Relaxed point defects in NbV2C2 (R-3m)

Each is one defect in a periodic cell, named by the atoms that it adds and removes. Nearby atoms may have rearranged, and its site needn't be the most stable one. Unless it was free, the lattice is the bulk crystal's, which may come from another functional.

One interstitial Se atom (C26Nb13SeV26), relaxed in r2SCAN with the lattice free:
66
Lattice="-4.5625 -4.3903 7.0985 -6.0833 1.7561 -7.0985 1.5208 -6.1463 -7.0985" pbc="T T T"
Nb -4.556 -4.397 -14.156
C -6.079 -5.265 -10.595
V -4.24 -4.196 -9.622
Se -6.079 -5.265 -8.608
C -3.004 -5.258 -8.443
C -4.551 -2.6 -8.432
Nb -1.509 -6.135 -7.058
Nb -3.035 -3.501 -7.026
Nb -4.553 -0.869 -7.038
Nb -7.673 -6.189 -6.936
Nb -4.482 -6.183 -6.936
Nb -6.082 -3.422 -6.936
C 0.004 -7.021 -5.764
C -9.134 -7.034 -5.619
C -6.057 -7.02 -5.632
C -3.019 -7.025 -5.619
C -7.611 -4.406 -5.632
C -4.57 -4.368 -5.632
C -1.523 -4.381 -5.638
C -6.084 -1.734 -5.619
C -3.039 -1.748 -5.622
C -4.55 0.885 -5.638
V -1.493 -7.886 -4.656
V 0.004 -5.291 -4.656
V -6.102 0.017 -4.656
V -7.581 -7.906 -4.625
V -4.568 -7.91 -4.606
V -9.126 -5.25 -4.606
V -6.079 -5.265 -4.611
V -3.04 -5.244 -4.625
V -7.616 -2.643 -4.625
V -4.543 -2.633 -4.606
V -1.509 -2.632 -4.624
V -3.042 -0.002 -4.624
V -1.84 -5.963 -2.523
V -7.594 -1.245 -2.523
V -1.517 -0.874 -2.361
V -6.04 -8.754 -2.347
V -3.047 -8.794 -2.337
V -7.573 -6.116 -2.342
V -4.595 -6.132 -2.342
V -9.12 -3.553 -2.347
V -6.07 -3.546 -2.342
V -3.076 -3.486 -2.347
V -0.005 -3.491 -2.337
V -4.539 -0.875 -2.337
C -4.542 -9.657 -1.342
C -6.075 -7.017 -1.32
C -3.067 -7.03 -1.333
C -7.599 -4.392 -1.32
C -4.563 -4.385 -1.32
C -1.539 -4.361 -1.345
C -9.132 -1.785 -1.345
C -6.056 -1.773 -1.333
C -0.006 -1.765 -1.342
C -3.044 -1.737 -1.342
Nb -1.527 -2.628 0.041
Nb -4.566 -7.897 0.06
Nb -6.079 -5.265 0.08
Nb -3.045 -5.267 0.073
Nb -7.594 -2.637 0.073
Nb -4.556 -2.638 0.06
C -4.562 -6.146 1.476
C -6.074 -3.51 1.476
C -3.039 -3.517 1.461
V -4.561 -4.38 2.475
